Relaxed structures: C2/m Nb6C5(11-1) on Pmn21 TaIrTe4(001)

4 cells of Nb6C5(11-1) on 3 of TaIrTe4(001), with [1-10] along [100]; the film is strained by +4.6% and +3.9% in the plane and −2.2% along its normal. The learned potential PET-MAD placed the film on the substrate, for up to three pairs of terminations. DFT then relaxed up to 6 Å on each side of the interface, with the rest of the substrate held and the rest of the film rigid, and the same atoms of each slab alone.

The interface (60 C, 12 Ir, 72 Nb, 12 Ta and 48 Te atoms), relaxed in r2SCAN+rVV10:
204
Lattice="-11.4514 0 0 -3.8171 -12.5387 0 0 0 38.4" pbc="T T F"
Te -13.358 -10.31 7.49
Te -9.541 -10.31 7.49
Te -5.724 -10.31 7.49
Te -9.545 -3.87 7.507
Te -5.728 -3.87 7.507
Te -1.911 -3.87 7.507
Te -11.449 -7.126 7.949
Te -7.632 -7.126 7.949
Te -3.815 -7.126 7.949
Te -11.451 -0.829 8.071
Te -7.634 -0.829 8.071
Te -3.817 -0.829 8.071
Ir -11.454 -3.202 9.328
Ir -7.636 -3.202 9.328
Ir -3.819 -3.202 9.328
Ta -11.449 -9.689 9.375
Ta -7.631 -9.689 9.375
Ta -3.814 -9.689 9.375
Ir -13.358 -12.13 9.476
Ir -9.541 -12.13 9.476
Ir -5.724 -12.13 9.476
Ta -9.537 -5.644 9.477
Ta -5.72 -5.644 9.477
Ta -1.903 -5.644 9.477
Te -9.546 -1.971 10.697
Te -5.728 -1.971 10.697
Te -1.911 -1.971 10.697
Te -13.358 -8.204 10.88
Te -9.541 -8.204 10.88
Te -5.724 -8.204 10.88
Te -11.449 -11.502 11.304
Te -7.632 -11.502 11.304
Te -3.815 -11.502 11.304
Te -11.447 -5.001 11.354
Te -7.63 -5.001 11.354
Te -3.812 -5.001 11.354
Te -7.518 -2.337 14.14
Te -3.78 -8.883 14.269
Te -11.416 -8.82 14.319
Te -3.949 -2.324 14.303
Te -9.717 -5.671 14.384
Te -11.141 -2.432 14.392
Te -7.59 -8.539 14.621
Te -1.778 -5.476 14.618
Te -5.742 -11.833 14.711
Te -5.536 -5.595 14.7
Te -13.32 -11.87 14.793
Te -9.488 -11.791 14.807
Ta -1.883 -2.855 15.936
Ir -5.636 -9.62 16.102
Ir -13.314 -9.493 16.069
Ta -3.432 -7.007 16.134
Ta -8.95 -3.549 16.099
Ir -11.506 -0.454 16.131
Ir -9.584 -9.48 16.161
Ta -7.847 -6.141 16.203
Ta -6.008 -3.264 16.215
Ir -7.547 -0.545 16.166
Ir -3.742 -0.462 16.184
Ta -11.521 -7.035 16.314
Te -11.472 -10.735 17.468
Te -7.627 -10.661 17.505
Te -5.779 -7.48 17.543
Te -3.639 -4.391 17.478
Te -3.712 -10.766 17.62
Te -11.462 -4.455 17.571
Te -9.601 -1.406 17.646
Te -9.331 -7.565 18.005
Te -1.815 -1.192 17.974
Te -5.705 -1.25 18.126
Te -13.44 -7.781 18.297
Te -7.366 -4.446 18.377
Nb -11.39 -6.523 19.931
Nb -4.751 -3.458 20.041
Nb -3.78 -0.217 19.959
Nb -12.331 -9.772 20.137
Nb -6.669 -9.697 20.089
Nb -5.753 -6.565 20.119
Nb -10.486 -3.425 20.084
Nb -9.559 -0.295 20.134
C -11.62 -11.684 20.596
C -5.885 -11.586 20.57
C -10.706 -8.538 20.61
C -4.954 -8.504 20.604
C -4.038 -5.383 20.575
C -9.726 -5.329 20.592
C -8.787 -2.209 20.642
C -3.084 -2.249 20.576
Nb -4.044 -10.469 21.151
Nb -7.894 -4.191 21.201
Nb -2.16 -4.223 21.203
Nb -9.751 -10.509 21.272
Nb -8.955 -7.318 21.329
Nb -3.191 -7.292 21.335
Nb -6.993 -1.036 21.342
Nb -1.308 -1.036 21.328
C -8.809 -12.489 21.821
C -13.581 -9.309 21.834
C -7.837 -9.338 21.812
C -12.627 -6.205 21.801
C -11.674 -3.065 21.809
C -5.951 -3.051 21.826
C -14.557 -12.471 21.884
C -6.913 -6.202 21.882
Nb -7.079 -11.364 22.543
Nb -11.82 -8.084 22.515
Nb -6.065 -8.111 22.542
Nb -10.911 -5.079 22.534
Nb -4.182 -1.842 22.499
Nb -12.798 -11.319 22.576
Nb -5.15 -5.036 22.567
Nb -9.902 -1.838 22.552
C -9.782 -7.046 23.204
C -4.053 -7.047 23.21
C -7.868 -0.781 23.216
C -2.15 -0.778 23.195
Nb -3.986 -12.253 23.931
Nb -9.714 -12.245 23.934
Nb -8.706 -9.039 23.855
Nb -2.975 -9.026 23.863
Nb -7.802 -5.992 23.926
Nb -2.091 -5.968 23.931
Nb -6.79 -2.759 23.862
Nb -1.074 -2.764 23.852
C -7.903 -11.042 24.542
C -12.684 -7.872 24.539
C -11.727 -4.766 24.535
C -6.009 -4.766 24.546
C -5.045 -1.614 24.54
C -13.646 -11.034 24.552
C -6.959 -7.883 24.55
C -10.785 -1.612 24.556
Nb -10.71 -6.775 25.068
Nb -4.984 -6.775 25.068
Nb -8.801 -0.506 25.068
Nb -3.075 -0.506 25.068
Nb -11.817 -9.858 25.274
Nb -6.091 -9.858 25.274
Nb -9.908 -3.589 25.274
Nb -4.182 -3.589 25.274
C -10.787 -11.868 25.809
C -5.061 -11.868 25.809
C -9.832 -8.749 25.812
C -4.107 -8.749 25.812
C -8.878 -5.598 25.809
C -3.152 -5.598 25.809
C -7.924 -2.48 25.812
C -2.198 -2.48 25.812
Nb -8.986 -10.642 26.422
Nb -3.26 -10.642 26.422
Nb -7.077 -4.373 26.422
Nb -1.352 -4.373 26.422
Nb -8.088 -7.633 26.492
Nb -2.363 -7.633 26.492
Nb -6.18 -1.363 26.492
Nb -0.454 -1.363 26.492
C -12.725 -9.593 27.153
C -7 -9.593 27.153
C -10.817 -3.324 27.153
C -5.091 -3.324 27.153
Nb -11.645 -11.556 27.746
Nb -5.919 -11.556 27.746
Nb -9.736 -5.286 27.746
Nb -4.01 -5.286 27.746
Nb -10.732 -8.555 27.844
Nb -5.006 -8.555 27.844
Nb -8.823 -2.286 27.844
Nb -3.098 -2.286 27.844
C -9.882 -10.45 28.511
C -4.157 -10.45 28.511
C -8.948 -7.311 28.501
C -3.223 -7.311 28.501
C -7.974 -4.181 28.511
C -2.248 -4.181 28.511
C -7.04 -1.042 28.501
C -1.314 -1.042 28.501
Nb -13.548 -9.341 29.012
Nb -7.822 -9.341 29.012
Nb -11.639 -3.072 29.012
Nb -5.913 -3.072 29.012
Nb -14.791 -12.438 29.377
Nb -9.065 -12.438 29.377
Nb -12.882 -6.169 29.377
Nb -7.157 -6.169 29.377
C -12.805 -11.28 29.789
C -7.079 -11.28 29.789
C -11.807 -8.186 29.842
C -6.081 -8.186 29.842
C -10.897 -5.011 29.789
C -5.171 -5.011 29.789
C -9.898 -1.916 29.842
C -4.172 -1.916 29.842
Nb -10.026 -6.87 30.236
Nb -4.3 -6.87 30.236
Nb -8.117 -0.6 30.236
Nb -2.391 -0.6 30.236
Nb -11.007 -10.273 30.304
Nb -5.281 -10.273 30.304
Nb -9.098 -4.003 30.304
Nb -3.373 -4.003 30.304
C -10.224 -12.099 30.979
C -4.498 -12.099 30.979
C -8.315 -5.83 30.979
C -2.59 -5.83 30.979

The strained slab of C2/m Nb6C5(11-1) alone (60 C and 72 Nb atoms), relaxed in r2SCAN+rVV10:
132
Lattice="-11.4514 0 0 -3.8171 -12.5387 0 0 0 24" pbc="T T F"
Nb -12.44 -9.649 6.635
Nb -6.714 -9.649 6.635
Nb -11.505 -6.476 6.58
Nb -5.779 -6.476 6.58
Nb -10.531 -3.38 6.635
Nb -4.805 -3.379 6.635
Nb -9.596 -0.207 6.58
Nb -3.87 -0.207 6.58
C -11.629 -11.583 6.931
C -5.903 -11.583 6.932
C -9.72 -5.314 6.932
C -3.994 -5.314 6.932
C -10.697 -8.436 6.972
C -4.971 -8.436 6.972
C -8.788 -2.167 6.972
C -3.063 -2.167 6.972
Nb -9.78 -10.426 7.663
Nb -4.054 -10.426 7.663
Nb -7.871 -4.156 7.663
Nb -2.145 -4.156 7.663
Nb -8.923 -7.259 7.769
Nb -3.198 -7.259 7.769
Nb -7.015 -0.99 7.769
Nb -1.289 -0.99 7.769
C -14.547 -12.439 8.326
C -8.822 -12.439 8.326
C -13.584 -9.273 8.305
C -7.858 -9.273 8.305
C -12.639 -6.169 8.326
C -6.913 -6.169 8.326
C -11.675 -3.003 8.305
C -5.949 -3.003 8.305
Nb -12.78 -11.297 9.02
Nb -7.055 -11.297 9.02
Nb -11.784 -8.075 9.003
Nb -6.058 -8.075 9.003
Nb -10.872 -5.027 9.02
Nb -5.146 -5.027 9.02
Nb -9.875 -1.806 9.003
Nb -4.149 -1.806 9.003
C -9.773 -7.007 9.655
C -4.047 -7.007 9.655
C -7.864 -0.737 9.655
C -2.139 -0.737 9.655
Nb -8.704 -8.986 10.312
Nb -2.978 -8.986 10.312
Nb -6.795 -2.716 10.312
Nb -1.069 -2.716 10.312
Nb -9.711 -12.211 10.375
Nb -3.985 -12.211 10.375
Nb -7.802 -5.942 10.375
Nb -2.076 -5.942 10.375
C -13.632 -10.997 10.996
C -7.907 -10.997 10.996
C -12.678 -7.838 11.006
C -6.952 -7.838 11.006
C -11.724 -4.728 10.996
C -5.998 -4.728 10.996
C -10.769 -1.569 11.006
C -5.043 -1.569 11.006
Nb -10.699 -6.737 11.527
Nb -4.973 -6.737 11.527
Nb -8.791 -0.468 11.527
Nb -3.065 -0.468 11.527
Nb -11.806 -9.82 11.733
Nb -6.08 -9.82 11.733
Nb -9.898 -3.55 11.733
Nb -4.172 -3.55 11.733
C -10.776 -11.829 12.268
C -5.051 -11.829 12.268
C -9.822 -8.711 12.271
C -4.096 -8.711 12.271
C -8.868 -5.56 12.268
C -3.142 -5.56 12.268
C -7.913 -2.441 12.271
C -2.188 -2.441 12.271
Nb -8.976 -10.604 12.881
Nb -3.25 -10.604 12.881
Nb -7.067 -4.335 12.881
Nb -1.342 -4.335 12.881
Nb -8.078 -7.594 12.952
Nb -2.352 -7.594 12.952
Nb -6.169 -1.325 12.952
Nb -0.444 -1.325 12.952
C -12.715 -9.555 13.612
C -6.989 -9.555 13.612
C -10.806 -3.286 13.612
C -5.081 -3.286 13.612
Nb -11.634 -11.518 14.205
Nb -5.909 -11.518 14.205
Nb -9.726 -5.248 14.205
Nb -4 -5.248 14.205
Nb -10.722 -8.517 14.303
Nb -4.996 -8.517 14.303
Nb -8.813 -2.248 14.303
Nb -3.087 -2.248 14.303
C -9.872 -10.412 14.97
C -4.146 -10.412 14.97
C -8.938 -7.273 14.96
C -3.212 -7.273 14.96
C -7.963 -4.142 14.97
C -2.238 -4.142 14.97
C -7.029 -1.004 14.96
C -1.304 -1.004 14.96
Nb -13.537 -9.303 15.471
Nb -7.811 -9.303 15.471
Nb -11.629 -3.034 15.471
Nb -5.903 -3.034 15.471
Nb -14.78 -12.4 15.836
Nb -9.055 -12.4 15.836
Nb -12.872 -6.131 15.836
Nb -7.146 -6.131 15.836
C -12.795 -11.242 16.248
C -7.069 -11.242 16.248
C -10.886 -4.972 16.248
C -5.161 -4.972 16.248
C -11.796 -8.147 16.301
C -6.071 -8.147 16.301
C -9.888 -1.878 16.301
C -4.162 -1.878 16.301
Nb -10.015 -6.831 16.695
Nb -4.29 -6.831 16.695
Nb -8.107 -0.562 16.695
Nb -2.381 -0.562 16.695
Nb -10.997 -10.235 16.764
Nb -5.271 -10.235 16.764
Nb -9.088 -3.965 16.764
Nb -3.362 -3.965 16.764
C -10.214 -12.061 17.438
C -4.488 -12.061 17.438
C -8.305 -5.792 17.438
C -2.579 -5.792 17.438

The interface (60 C, 12 Ir, 72 Nb, 12 Ta and 48 Te atoms), relaxed in r2SCAN+rVV10:
204
Lattice="-11.4514 0 0 -3.8171 -12.5387 0 0 0 38.4" pbc="T T F"
Te -13.358 -10.31 7.646
Te -9.541 -10.31 7.646
Te -5.724 -10.31 7.646
Te -9.545 -3.87 7.662
Te -5.728 -3.87 7.662
Te -1.911 -3.87 7.662
Te -11.449 -7.126 8.104
Te -7.632 -7.126 8.104
Te -3.815 -7.126 8.104
Te -11.451 -0.829 8.226
Te -7.634 -0.829 8.226
Te -3.817 -0.829 8.226
Ta -11.449 -9.689 9.53
Ta -7.631 -9.689 9.53
Ta -3.814 -9.689 9.53
Ir -11.454 -3.202 9.483
Ir -7.636 -3.202 9.483
Ir -3.819 -3.202 9.483
Ir -13.358 -12.13 9.631
Ir -9.541 -12.13 9.631
Ir -5.724 -12.13 9.631
Ta -9.537 -5.644 9.632
Ta -5.72 -5.644 9.632
Ta -1.903 -5.644 9.632
Te -9.546 -1.971 10.852
Te -5.728 -1.971 10.852
Te -1.911 -1.971 10.852
Te -13.358 -8.204 11.035
Te -9.541 -8.204 11.035
Te -5.724 -8.204 11.035
Te -11.449 -11.502 11.459
Te -7.632 -11.502 11.459
Te -3.815 -11.502 11.459
Te -11.447 -5.001 11.509
Te -7.63 -5.001 11.509
Te -3.812 -5.001 11.509
Te -11.421 -2.28 14.268
Te -7.634 -2.314 14.317
Te -3.85 -2.325 14.255
Te -11.526 -8.92 14.39
Te -7.614 -8.874 14.4
Te -3.824 -8.822 14.516
Te -9.563 -5.628 14.803
Te -1.997 -5.557 14.826
Te -5.646 -5.535 14.868
Te -13.369 -11.858 15.027
Te -9.589 -11.869 14.971
Te -5.713 -11.861 14.971
Ta -9.557 -3.065 16.134
Ta -1.912 -2.98 16.072
Ir -9.578 -9.507 16.206
Ta -5.733 -2.963 16.206
Ir -13.379 -9.506 16.324
Ir -5.731 -9.527 16.278
Ta -11.64 -7.068 16.265
Ta -7.512 -6.993 16.269
Ir -3.834 -0.591 16.288
Ir -11.466 -0.551 16.377
Ir -7.639 -0.587 16.386
Ta -3.808 -7.067 16.505
Te -7.674 -10.797 17.593
Te -11.405 -10.715 17.639
Te -11.477 -4.564 17.605
Te -3.843 -10.749 17.709
Te -7.635 -4.463 17.743
Te -3.759 -4.405 17.694
Te -9.561 -7.546 17.987
Te -1.949 -1.306 18.067
Te -9.608 -1.418 18.2
Te -5.676 -1.252 18.232
Te -5.858 -7.748 18.297
Te -13.274 -7.73 18.357
C -7.294 -11.132 19.804
C -11.107 -4.869 19.774
C -13.061 -11.193 19.987
C -5.433 -4.964 20.009
Nb -10.303 -6.775 20.607
Nb -4.616 -6.755 20.622
Nb -3.689 -3.87 20.633
Nb -8.462 -0.486 20.595
Nb -2.681 -0.468 20.601
Nb -11.314 -10.148 20.661
Nb -5.505 -10.087 20.666
Nb -9.307 -3.835 20.658
C -9.494 -8.839 21.098
C -3.761 -8.835 21.148
C -2.812 -5.68 21.139
C -7.572 -2.558 21.12
C -1.865 -2.564 21.101
C -10.463 -11.964 21.153
C -4.731 -11.964 21.164
C -8.55 -5.716 21.161
Nb -8.457 -10.81 21.529
Nb -12.274 -4.539 21.503
Nb -14.165 -10.834 21.617
Nb -6.526 -4.567 21.626
Nb -13.513 -7.659 21.903
Nb -7.777 -7.675 21.923
Nb -11.588 -1.395 21.907
Nb -5.882 -1.387 21.896
C -12.394 -9.675 22.427
C -6.662 -9.676 22.414
C -11.469 -6.527 22.417
C -10.484 -3.406 22.397
C -4.755 -3.407 22.424
C -9.55 -0.282 22.44
C -3.84 -0.261 22.427
C -5.734 -6.552 22.455
Nb -3.001 -2.162 23.049
Nb -5.907 -11.689 23.148
Nb -10.63 -8.433 23.059
Nb -4.892 -8.45 23.089
Nb -9.722 -5.415 23.144
Nb -8.711 -2.185 23.076
Nb -11.613 -11.703 23.177
Nb -3.979 -5.437 23.176
C -8.616 -7.395 23.77
C -2.882 -7.397 23.774
C -6.702 -1.13 23.766
C -0.982 -1.128 23.764
Nb -7.511 -9.372 24.447
Nb -11.327 -3.104 24.441
Nb -13.239 -9.36 24.454
Nb -12.351 -6.335 24.492
Nb -6.621 -6.341 24.515
Nb -5.602 -3.091 24.453
Nb -10.444 -0.076 24.509
Nb -4.716 -0.068 24.499
C -12.481 -11.385 25.13
C -6.752 -11.386 25.125
C -11.507 -8.22 25.112
C -5.788 -8.228 25.123
C -10.571 -5.114 25.122
C -4.845 -5.111 25.131
C -9.606 -1.961 25.116
C -3.87 -1.952 25.11
Nb -9.537 -7.121 25.646
Nb -3.812 -7.121 25.646
Nb -7.629 -0.851 25.646
Nb -1.903 -0.851 25.646
Nb -10.645 -10.203 25.852
Nb -4.919 -10.203 25.852
Nb -8.736 -3.934 25.852
Nb -3.01 -3.934 25.852
C -9.618 -12.219 26.378
C -3.893 -12.219 26.378
C -8.66 -9.102 26.378
C -2.934 -9.102 26.378
C -7.71 -5.95 26.378
C -1.984 -5.95 26.378
C -6.751 -2.832 26.378
C -1.026 -2.832 26.378
Nb -13.534 -11.007 27.011
Nb -7.808 -11.007 27.011
Nb -11.625 -4.738 27.011
Nb -5.899 -4.738 27.011
Nb -12.619 -7.97 27.079
Nb -6.894 -7.97 27.079
Nb -10.711 -1.7 27.079
Nb -4.985 -1.7 27.079
C -11.545 -9.945 27.726
C -5.82 -9.945 27.726
C -9.637 -3.676 27.726
C -3.911 -3.676 27.726
Nb -10.462 -11.917 28.347
Nb -4.736 -11.917 28.347
Nb -8.553 -5.648 28.347
Nb -2.827 -5.648 28.347
Nb -9.557 -8.89 28.372
Nb -3.832 -8.89 28.372
Nb -7.649 -2.621 28.372
Nb -1.923 -2.621 28.372
C -14.431 -10.795 29.089
C -8.706 -10.795 29.089
C -13.485 -7.663 29.082
C -7.76 -7.663 29.082
C -12.523 -4.525 29.089
C -6.797 -4.525 29.089
C -11.577 -1.393 29.082
C -5.851 -1.393 29.082
Nb -12.404 -9.696 29.59
Nb -6.678 -9.696 29.59
Nb -10.496 -3.427 29.59
Nb -4.77 -3.427 29.59
Nb -11.541 -6.528 29.693
Nb -5.815 -6.528 29.693
Nb -9.632 -0.259 29.693
Nb -3.906 -0.259 29.693
C -11.637 -11.629 30.404
C -5.911 -11.629 30.404
C -10.667 -8.509 30.402
C -4.942 -8.509 30.402
C -9.729 -5.359 30.404
C -4.003 -5.359 30.404
C -8.759 -2.239 30.402
C -3.033 -2.239 30.402
Nb -9.875 -10.477 30.822
Nb -4.149 -10.477 30.822
Nb -8.925 -7.299 30.751
Nb -3.199 -7.299 30.751
Nb -7.966 -4.208 30.822
Nb -2.24 -4.208 30.822
Nb -7.017 -1.029 30.751
Nb -1.291 -1.029 30.751

The strained slab of C2/m Nb6C5(11-1) alone (60 C and 72 Nb atoms), relaxed in r2SCAN+rVV10:
132
Lattice="-11.4514 0 0 -3.8171 -12.5387 0 0 0 24" pbc="T T F"
C -12.99 -11.201 6.55
C -7.264 -11.201 6.55
C -11.081 -4.931 6.55
C -5.355 -4.931 6.55
Nb -10.348 -6.746 7.234
Nb -4.622 -6.746 7.234
Nb -8.439 -0.477 7.234
Nb -2.713 -0.477 7.234
Nb -11.32 -10.122 7.314
Nb -5.594 -10.122 7.314
Nb -9.411 -3.852 7.314
Nb -3.686 -3.852 7.314
C -9.519 -8.819 7.678
C -3.793 -8.819 7.678
C -7.61 -2.55 7.678
C -1.885 -2.55 7.678
C -10.479 -11.982 7.77
C -4.754 -11.982 7.77
C -8.571 -5.713 7.77
C -2.845 -5.713 7.77
Nb -14.17 -10.827 8.147
Nb -8.445 -10.827 8.147
Nb -12.262 -4.558 8.147
Nb -6.536 -4.558 8.147
Nb -13.518 -7.685 8.513
Nb -7.793 -7.685 8.513
Nb -11.61 -1.415 8.513
Nb -5.884 -1.415 8.513
C -12.407 -9.698 9.039
C -6.681 -9.698 9.039
C -11.469 -6.559 9.034
C -5.743 -6.559 9.034
C -10.498 -3.429 9.039
C -4.773 -3.429 9.039
C -9.56 -0.289 9.034
C -3.834 -0.289 9.034
Nb -10.62 -8.475 9.707
Nb -4.895 -8.475 9.707
Nb -8.712 -2.206 9.707
Nb -2.986 -2.206 9.707
Nb -11.62 -11.73 9.786
Nb -5.894 -11.73 9.786
Nb -9.711 -5.46 9.786
Nb -3.986 -5.46 9.786
C -8.624 -7.42 10.378
C -2.898 -7.42 10.378
C -6.715 -1.15 10.378
C -0.99 -1.15 10.378
Nb -13.254 -9.387 11.058
Nb -7.528 -9.387 11.058
Nb -12.364 -6.359 11.117
Nb -6.638 -6.359 11.117
Nb -11.346 -3.118 11.058
Nb -5.62 -3.118 11.058
Nb -10.456 -0.09 11.117
Nb -4.73 -0.09 11.117
C -12.497 -11.404 11.746
C -6.771 -11.404 11.746
C -11.529 -8.244 11.73
C -5.803 -8.244 11.73
C -10.589 -5.135 11.746
C -4.863 -5.135 11.746
C -9.62 -1.975 11.73
C -3.895 -1.975 11.73
Nb -9.553 -7.138 12.261
Nb -3.828 -7.138 12.261
Nb -7.645 -0.869 12.261
Nb -1.919 -0.869 12.261
Nb -10.66 -10.221 12.467
Nb -4.935 -10.221 12.467
Nb -8.752 -3.951 12.467
Nb -3.026 -3.951 12.467
C -9.634 -12.237 12.993
C -3.909 -12.237 12.993
C -8.676 -9.119 12.993
C -2.95 -9.119 12.993
C -7.726 -5.967 12.993
C -2 -5.967 12.993
C -6.767 -2.85 12.993
C -1.041 -2.85 12.993
Nb -13.55 -11.024 13.627
Nb -7.824 -11.024 13.627
Nb -11.641 -4.755 13.627
Nb -5.915 -4.755 13.627
Nb -12.635 -7.987 13.694
Nb -6.909 -7.987 13.694
Nb -10.727 -1.718 13.694
Nb -5.001 -1.718 13.694
C -11.561 -9.963 14.341
C -5.835 -9.963 14.341
C -9.652 -3.693 14.341
C -3.927 -3.693 14.341
Nb -10.478 -11.934 14.962
Nb -4.752 -11.934 14.962
Nb -9.573 -8.908 14.988
Nb -3.848 -8.908 14.988
Nb -8.569 -5.665 14.962
Nb -2.843 -5.665 14.962
Nb -7.665 -2.638 14.988
Nb -1.939 -2.638 14.988
C -14.447 -10.812 15.704
C -8.722 -10.812 15.704
C -13.501 -7.68 15.697
C -7.775 -7.68 15.697
C -12.539 -4.543 15.704
C -6.813 -4.543 15.704
C -11.592 -1.411 15.697
C -5.867 -1.411 15.697
Nb -12.42 -9.713 16.205
Nb -6.694 -9.713 16.205
Nb -10.512 -3.444 16.205
Nb -4.786 -3.444 16.205
Nb -11.557 -6.545 16.308
Nb -5.831 -6.545 16.308
Nb -9.648 -0.276 16.308
Nb -3.922 -0.276 16.308
C -11.653 -11.646 17.02
C -5.927 -11.646 17.02
C -10.683 -8.526 17.017
C -4.958 -8.526 17.017
C -9.744 -5.377 17.02
C -4.019 -5.377 17.02
C -8.775 -2.256 17.017
C -3.049 -2.256 17.017
Nb -9.891 -10.495 17.438
Nb -4.165 -10.495 17.438
Nb -8.941 -7.316 17.366
Nb -3.215 -7.316 17.366
Nb -7.982 -4.225 17.438
Nb -2.256 -4.225 17.438
Nb -7.032 -1.047 17.366
Nb -1.307 -1.047 17.366
